Relaxed surfaces of SbTe2 (P-3m1)

Miller indices refer to the conventional cell with roughly a = 4.2 Å, c = 6.1 Å. A slab's termination, or an adsorbate's site, needn't be the most stable one. Unless it was free, the lattice is the bulk crystal's, which may come from another functional.

A (0001) slab (2 Sb and 4 Te atoms), relaxed in r2SCAN+rVV10:
6
Lattice="4.1238 0 0 -2.0619 3.5713 0 0 0 24.4609" pbc="T T F"
Te 2.062 1.19 7.197
Sb 0 0 9.01
Te 0 2.381 10.849
Te 2.062 1.19 13.612
Sb 0 0 15.451
Te 0 2.381 17.264

A (01-13) slab (8 Sb and 16 Te atoms), relaxed in r2SCAN+rVV10 with the first 9 atoms held:
24
Lattice="4.1238 0 0 -2.0619 12.52 0 0 0 28.1831" pbc="T T F"
Sb 0 6.112 11.804
Te 0 11.145 12.683
Te 2.062 4.136 12.772
Sb 2.062 9.168 13.652
Te 0 1.681 14.531
Te 0 7.192 14.62
Sb 0 12.224 15.5
Te 2.062 4.737 16.379
Te 2.062 10.248 16.468
Te 2.064 0.871 7.328
Te 0.003 9.092 7.283
Te 2.067 7.182 8.036
Sb 2.064 11.942 8.645
Te 0.003 4.922 8.858
Sb 2.065 2.953 10.124
Te 2.061 8.225 10.847
Te 0.002 1.006 11.084
Sb 0.001 2.664 17.366
Te 0.002 7.822 18.067
Te 2.064 0.726 18.335
Sb 2.063 5.677 19.069
Te 0.001 3.834 20.149
Te 2.063 10.853 20.247
Sb 0.001 8.956 20.64
